Relaxed structures: CdAl4P4S

In CdAl4P4S, a fraction x of the P atoms was replaced by As. Every composition used one cell of 20 atoms with 8 of these sites, and the atoms and the lattice relaxed.

CdAl4P4S (Cm), relaxed in r2SCAN (VASP):
{"group": "Cm", "cell": {"a": 6.75, "b": 3.9, "c": 16.301, "beta": 97.92}, "sites": [["Al", "2a", 0.1019, 0.5, 0.8056], ["Al", "2a", 0.2035, 0, 0.6106], ["Al", "2a", 0.3052, 0.5, 0.4157], ["Al", "2a", 0.4071, 0, 0.2213], ["Cd", "2a", 0.0022, 0, 0.0069], ["P", "2a", 0.0527, 0.5, 0.6581], ["P", "2a", 0.1544, 0, 0.4633], ["P", "2a", 0.2561, 0.5, 0.2683], ["P", "2a", 0.4508, 0.5, 0.8523], ["S", "2a", 0.3604, 0, 0.0812]]}

CdAl4P4S (Cm), relaxed in PBEsol (VASP):
{"group": "Cm", "cell": {"a": 6.745, "b": 3.898, "c": 16.242, "beta": 97.93}, "sites": [["Al", "2a", 0.0931, 0.5, 0.7794], ["Al", "2a", 0.1949, 0, 0.5845], ["Al", "2a", 0.2964, 0.5, 0.389], ["Al", "2a", 0.3978, 0, 0.1935], ["Cd", "2a", 0.4976, 0.5, 0.9925], ["P", "2a", 0.0488, 0, 0.1466], ["P", "2a", 0.2441, 0, 0.7325], ["P", "2a", 0.3456, 0.5, 0.5369], ["P", "2a", 0.4472, 0, 0.3414], ["S", "2a", 0.1402, 0.5, 0.9204]]}

CdAl4P4S (Cm), relaxed in r2SCAN+D4 (VASP):
{"group": "Cm", "cell": {"a": 6.727, "b": 3.886, "c": 16.25, "beta": 97.91}, "sites": [["Al", "2a", 0.102, 0.5, 0.8056], ["Al", "2a", 0.2036, 0, 0.6106], ["Al", "2a", 0.3049, 0.5, 0.4157], ["Al", "2a", 0.407, 0, 0.2214], ["Cd", "2a", 0.0023, 0, 0.0067], ["P", "2a", 0.0528, 0.5, 0.6581], ["P", "2a", 0.1542, 0, 0.4633], ["P", "2a", 0.256, 0.5, 0.2683], ["P", "2a", 0.451, 0.5, 0.8522], ["S", "2a", 0.3605, 0, 0.0811]]}

CdAl4AsP3S (Pm), relaxed in PBEsol (VASP):
{"group": "Pm", "cell": {"a": 6.802, "b": 3.931, "c": 16.344, "beta": 97.94}, "sites": [["Al", "1a", 0.2045, 0, 0.6097], ["Al", "1a", 0.4007, 0, 0.2193], ["Al", "1a", 0.5947, 0, 0.8054], ["Al", "1a", 0.8066, 0, 0.4204], ["Al", "1b", 0.1084, 0.5, 0.8034], ["Al", "1b", 0.3054, 0.5, 0.4152], ["Al", "1b", 0.7029, 0.5, 0.6124], ["Al", "1b", 0.9121, 0.5, 0.2191], ["As", "1a", 0.7556, 0, 0.269], ["As", "1a", 0.9509, 0, 0.8531], ["Cd", "1a", 0.0042, 0, 0.0107], ["Cd", "1b", 0.5013, 0.5, 0.0073], ["P", "1a", 0.1563, 0, 0.4627], ["P", "1a", 0.5514, 0, 0.6585], ["P", "1b", 0.0536, 0.5, 0.6562], ["P", "1b", 0.2565, 0.5, 0.2672], ["P", "1b", 0.4514, 0.5, 0.8534], ["P", "1b", 0.6532, 0.5, 0.4654], ["S", "1a", 0.3609, 0, 0.079], ["S", "1b", 0.8582, 0.5, 0.0791]]}

CdAl4As2P2S (Pm), relaxed in PBEsol (VASP):
{"group": "Pm", "cell": {"a": 6.858, "b": 3.963, "c": 16.453, "beta": 97.97}, "sites": [["Al", "1a", 0.2087, 0, 0.6099], ["Al", "1a", 0.4124, 0, 0.2185], ["Al", "1a", 0.6076, 0, 0.8056], ["Al", "1a", 0.8112, 0, 0.4121], ["Al", "1b", 0.0976, 0.5, 0.8106], ["Al", "1b", 0.2989, 0.5, 0.4164], ["Al", "1b", 0.6988, 0.5, 0.6124], ["Al", "1b", 0.9, 0.5, 0.2174], ["As", "1b", 0.0533, 0.5, 0.66], ["As", "1b", 0.2537, 0.5, 0.2661], ["As", "1b", 0.4529, 0.5, 0.8556], ["As", "1b", 0.6545, 0.5, 0.4618], ["Cd", "1a", 0.0012, 0, 0.0086], ["Cd", "1b", 0.5044, 0.5, 0.0124], ["P", "1a", 0.1544, 0, 0.4631], ["P", "1a", 0.5531, 0, 0.6587], ["P", "1a", 0.757, 0, 0.2648], ["P", "1a", 0.9505, 0, 0.8554], ["S", "1a", 0.358, 0, 0.079], ["S", "1b", 0.8604, 0.5, 0.0782]]}

CdAl4As2P2S (Pm), relaxed in r2SCAN+D4 (VASP):
{"group": "Pm", "cell": {"a": 6.837, "b": 3.95, "c": 16.453, "beta": 97.95}, "sites": [["Al", "1a", 0.2081, 0, 0.6095], ["Al", "1a", 0.4125, 0, 0.2193], ["Al", "1a", 0.607, 0, 0.8049], ["Al", "1a", 0.8109, 0, 0.4125], ["Al", "1b", 0.0972, 0.5, 0.8093], ["Al", "1b", 0.2994, 0.5, 0.4166], ["Al", "1b", 0.6986, 0.5, 0.6121], ["Al", "1b", 0.9007, 0.5, 0.2184], ["As", "1b", 0.0529, 0.5, 0.6593], ["As", "1b", 0.2542, 0.5, 0.2669], ["As", "1b", 0.4522, 0.5, 0.8544], ["As", "1b", 0.6546, 0.5, 0.4622], ["Cd", "1a", 0.0014, 0, 0.0077], ["Cd", "1b", 0.5045, 0.5, 0.0114], ["P", "1a", 0.1544, 0, 0.4632], ["P", "1a", 0.5526, 0, 0.6584], ["P", "1a", 0.7572, 0, 0.2657], ["P", "1a", 0.9501, 0, 0.8541], ["S", "1a", 0.3588, 0, 0.0806], ["S", "1b", 0.8612, 0.5, 0.0798]]}

Cd2Al8As7PS2 (Pm), relaxed in PBEsol (VASP):
{"group": "Pm", "cell": {"a": 6.945, "b": 4.014, "c": 16.614, "beta": 97.98}, "sites": [["Al", "1a", 0.2114, 0, 0.6131], ["Al", "1a", 0.4055, 0, 0.2147], ["Al", "1a", 0.6016, 0, 0.8052], ["Al", "1a", 0.8049, 0, 0.4153], ["Al", "1b", 0.1033, 0.5, 0.8092], ["Al", "1b", 0.3046, 0.5, 0.413], ["Al", "1b", 0.6979, 0.5, 0.6142], ["Al", "1b", 0.9048, 0.5, 0.216], ["As", "1a", 0.156, 0, 0.4631], ["As", "1a", 0.7547, 0, 0.2651], ["As", "1a", 0.9506, 0, 0.8566], ["As", "1b", 0.0529, 0.5, 0.6598], ["As", "1b", 0.2549, 0.5, 0.2632], ["As", "1b", 0.4535, 0.5, 0.8553], ["As", "1b", 0.6533, 0.5, 0.4642], ["Cd", "1a", 0.0026, 0, 0.0127], ["Cd", "1b", 0.5048, 0.5, 0.0115], ["P", "1a", 0.5538, 0, 0.6597], ["S", "1a", 0.3592, 0, 0.0766], ["S", "1b", 0.8585, 0.5, 0.078]]}

CdAl4As4S (Cm), relaxed in r2SCAN (VASP):
{"group": "Cm", "cell": {"a": 6.974, "b": 4.029, "c": 16.716, "beta": 97.97}, "sites": [["Al", "2a", 0.0945, 0.5, 0.7838], ["Al", "2a", 0.1956, 0, 0.5867], ["Al", "2a", 0.2964, 0.5, 0.389], ["Al", "2a", 0.3972, 0, 0.1913], ["As", "2a", 0.048, 0, 0.1437], ["As", "2a", 0.2451, 0, 0.7357], ["As", "2a", 0.346, 0.5, 0.538], ["As", "2a", 0.4469, 0, 0.3404], ["Cd", "2a", 0.4958, 0.5, 0.9876], ["S", "2a", 0.1401, 0.5, 0.9207]]}

CdAl4As4S (Cm), relaxed in PBEsol (VASP):
{"group": "Cm", "cell": {"a": 6.974, "b": 4.031, "c": 16.671, "beta": 97.98}, "sites": [["Al", "2a", 0.0949, 0.5, 0.7847], ["Al", "2a", 0.1956, 0, 0.587], ["Al", "2a", 0.2962, 0.5, 0.3887], ["Al", "2a", 0.3967, 0, 0.1903], ["As", "2a", 0.0474, 0, 0.1424], ["As", "2a", 0.2455, 0, 0.7366], ["As", "2a", 0.346, 0.5, 0.5382], ["As", "2a", 0.4465, 0, 0.3399], ["Cd", "2a", 0.4958, 0.5, 0.9866], ["S", "2a", 0.141, 0.5, 0.9224]]}
